Relaxed structures: P-421m BaSe3(100) on F-43m ZnTe(111)B

2 cells of BaSe3(100) on 4 of ZnTe(111)B, with [011] along [10-1]; the film is strained by +2.0% and +1.8% in the plane and −1.7% along its normal. The learned potential PET-MAD placed the film on the substrate, for up to three pairs of terminations. DFT then relaxed up to 6 Å on each side of the interface, with the rest of the substrate held and the rest of the film rigid, and the same atoms of each slab alone.

The strained slab of P-421m BaSe3(100) alone (14 Ba and 42 Se atoms), relaxed in r2SCAN+rVV10:
56
Lattice="8.606 0 0 -4.303 7.453 0 0 0 38.4" pbc="T T F"
Se 7.34 0.934 7
Se 0.886 4.661 7
Se 6.741 2.831 8.259
Se 0.287 6.558 8.259
Ba 1.468 1.799 8.666
Ba 3.619 5.526 8.666
Se 4.755 2.477 9.615
Se -1.7 6.204 9.615
Se 7.784 0.577 10.71
Se 1.33 4.304 10.71
Ba -1.731 3.649 11.967
Ba 0.421 7.376 11.967
Se 1.923 2.439 12.079
Se 4.075 6.166 12.079
Se 3.847 2.879 13.392
Se -2.607 6.605 13.392
Se 7.137 1.135 14.225
Se 0.683 4.862 14.225
Ba 1.558 1.815 15.604
Se 6.534 2.989 15.599
Ba 3.709 5.541 15.604
Se 0.079 6.715 15.599
Se 4.637 2.602 16.984
Se -1.817 6.328 16.984
Se 7.802 0.625 17.821
Se 1.348 4.352 17.821
Se 1.954 2.49 19.186
Ba -1.676 3.67 19.198
Se 4.106 6.217 19.186
Ba 0.476 7.396 19.198
Se 3.847 2.879 20.578
Se -2.607 6.605 20.578
Se 7.137 1.135 21.411
Se 0.683 4.862 21.411
Ba 1.558 1.815 22.79
Se 6.534 2.989 22.786
Ba 3.709 5.541 22.79
Se 0.079 6.715 22.786
Se 4.637 2.602 24.171
Se -1.817 6.328 24.171
Se 7.802 0.625 25.007
Se 1.348 4.352 25.007
Se 1.945 2.473 26.317
Se 4.096 6.2 26.317
Ba -1.65 3.637 26.419
Ba 0.501 7.364 26.419
Se 3.862 2.883 27.691
Se -2.592 6.609 27.691
Se 7.008 1.207 28.796
Se 0.554 4.933 28.796
Ba 1.614 1.752 29.734
Ba 3.766 5.478 29.734
Se 6.31 3.091 30.154
Se -0.145 6.817 30.154
Se 4.364 2.699 31.418
Se -2.09 6.425 31.418

The interface (14 Ba, 42 Se, 28 Te and 28 Zn atoms), relaxed in r2SCAN+rVV10:
112
Lattice="8.606 0 0 -4.303 7.453 0 0 0 64" pbc="T T F"
Te 6.228 3.832 6.692
Zn 6.445 3.729 9.082
Zn 2.162 3.821 10.324
Zn 0.097 7.396 10.319
Zn 4.229 7.4 10.329
Te 2.164 1.238 10.546
Te -0.132 4.882 10.55
Te 6.462 1.397 10.557
Te 4.439 4.893 10.589
Zn -0.005 4.965 13.246
Zn 2.154 1.243 13.277
Zn 6.456 1.25 13.251
Zn 4.31 4.966 13.263
Te 0 2.484 14.099
Te 4.303 2.484 14.099
Te -2.151 6.211 14.099
Te 2.152 6.211 14.099
Zn 0 2.484 16.734
Zn 4.303 2.484 16.734
Zn -2.151 6.211 16.734
Zn 2.152 6.211 16.734
Te 0 0 17.612
Te 4.303 0 17.612
Te -2.151 3.726 17.612
Te 2.151 3.726 17.612
Zn 0 0 20.247
Zn 4.303 0 20.247
Zn -2.151 3.726 20.247
Zn 2.151 3.726 20.247
Te 2.152 1.242 21.125
Te 6.455 1.242 21.125
Te 0 4.969 21.125
Te 4.303 4.969 21.125
Zn 2.152 1.242 23.76
Zn 6.455 1.242 23.76
Zn 0 4.969 23.76
Zn 4.303 4.969 23.76
Te 0 2.484 24.639
Te 4.303 2.484 24.639
Te -2.151 6.211 24.639
Te 2.152 6.211 24.639
Zn -0.004 2.503 27.275
Zn 4.338 2.498 27.309
Zn -2.135 6.185 27.265
Zn 2.117 6.235 27.277
Te -4.29 7.45 28.026
Te 2.153 3.751 28.112
Te -2.109 3.74 28.241
Te -0.031 7.449 28.176
Zn 0.043 0.034 30.608
Zn 2.224 3.822 30.714
Zn 4.147 0.052 30.829
Zn 6.234 3.543 30.891
Te 6.44 1.052 31.579
Te 2.057 1.356 31.705
Te 4.327 5.068 31.7
Se 0.694 5.407 31.983
Se -0.854 3.854 32.927
Ba -0.122 0.329 34.478
Se 4.841 1.309 34.484
Ba 2.444 3.81 34.501
Se -1.542 5.833 34.554
Se 2.947 0.919 35.841
Se 5.25 5.026 35.793
Se 1.842 6.535 36.412
Se -0.237 2.888 36.507
Se 0.282 1.029 37.933
Ba 5.321 2.149 37.852
Se 2.478 4.693 37.884
Ba -1.109 5.859 38.018
Se 2.205 1.377 39.298
Se 4.356 5.104 39.298
Se -0.96 3.361 40.131
Se 1.192 7.087 40.131
Ba -0.085 0.314 41.51
Se 4.891 1.488 41.506
Ba 2.067 4.04 41.51
Se -1.563 5.214 41.506
Se 2.995 1.1 42.891
Se 5.146 4.827 42.891
Se -0.295 2.85 43.727
Se 1.857 6.577 43.727
Se 0.312 0.989 45.093
Ba 5.288 2.168 45.104
Se 2.463 4.715 45.093
Ba -1.167 5.895 45.104
Se 2.205 1.377 46.485
Se 4.356 5.104 46.485
Se -0.96 3.361 47.317
Se 1.192 7.087 47.317
Ba -0.085 0.314 48.697
Se 4.891 1.488 48.692
Ba 2.067 4.04 48.697
Se -1.563 5.214 48.692
Se 2.995 1.1 50.077
Se 5.146 4.827 50.077
Se -0.295 2.85 50.914
Se 1.857 6.577 50.914
Se 0.302 0.972 52.223
Se 2.454 4.699 52.223
Ba 5.313 2.136 52.325
Ba -1.141 5.862 52.325
Se 2.22 1.382 53.597
Se 4.371 5.108 53.597
Se -1.089 3.432 54.702
Se 1.063 7.159 54.702
Ba -0.028 0.251 55.64
Ba 2.123 3.977 55.64
Se 4.667 1.59 56.06
Se -1.787 5.316 56.06
Se 2.722 1.197 57.325
Se 4.873 4.924 57.325

The slab of F-43m ZnTe(111)B alone (28 Te and 28 Zn atoms), relaxed in r2SCAN+rVV10:
56
Lattice="8.606 0 0 -4.303 7.453 0 0 0 38.4" pbc="T T F"
Te 6.228 3.832 6.612
Zn 6.445 3.729 9.002
Zn 2.162 3.821 10.244
Zn 0.097 7.396 10.238
Zn 4.229 7.4 10.249
Te 2.164 1.238 10.466
Te 6.462 1.397 10.476
Te -0.132 4.882 10.469
Te 4.439 4.893 10.508
Zn 2.154 1.243 13.197
Zn 6.456 1.25 13.171
Zn -0.005 4.965 13.166
Zn 4.31 4.966 13.183
Te 0 2.484 14.018
Te 4.303 2.484 14.018
Te -2.151 6.211 14.018
Te 2.152 6.211 14.018
Zn 0 2.484 16.653
Zn 4.303 2.484 16.653
Zn -2.151 6.211 16.653
Zn 2.152 6.211 16.653
Te 0 0 17.532
Te 4.303 0 17.532
Te -2.151 3.726 17.532
Te 2.151 3.726 17.532
Zn 0 0 20.167
Zn 4.303 0 20.167
Zn -2.151 3.726 20.167
Zn 2.151 3.726 20.167
Te 2.152 1.242 21.045
Te 6.455 1.242 21.045
Te 0 4.969 21.045
Te 4.303 4.969 21.045
Zn 2.152 1.242 23.68
Zn 6.455 1.242 23.68
Zn 0 4.969 23.68
Zn 4.303 4.969 23.68
Te 0 2.484 24.558
Te 4.303 2.484 24.558
Te -2.151 6.211 24.558
Te 2.152 6.211 24.558
Zn -0.003 2.46 27.198
Zn 4.302 2.483 27.189
Zn -2.173 6.221 27.198
Zn 2.169 6.223 27.199
Te -2.138 3.733 28.079
Te 2.137 3.733 28.074
Te -0.001 7.435 28.079
Te 4.303 7.451 28.056
Zn 4.298 0.588 30.633
Zn 2.659 3.432 30.625
Zn 5.94 3.429 30.632
Zn 4.301 7.452 30.681
Te 2.091 1.214 31.783
Te 6.51 1.205 31.783
Te 4.298 5.031 31.783
